Relaxed crystal structures

ThPt (Pm-3m), relaxed in r2SCAN:
{"group": "Pm-3m", "cell": {"a": 3.624}, "sites": [["Th", "1a", 0, 0, 0], ["Pt", "1b", 0.5, 0.5, 0.5]]}

ThSe (Cmcm), relaxed in r2SCAN:
{"group": "Cmcm", "cell": {"a": 3.675, "b": 11.386, "c": 4.845}, "sites": [["Th", "4c", 0, 0.1304, 0.25], ["Se", "4c", 0, 0.3955, 0.25]]}
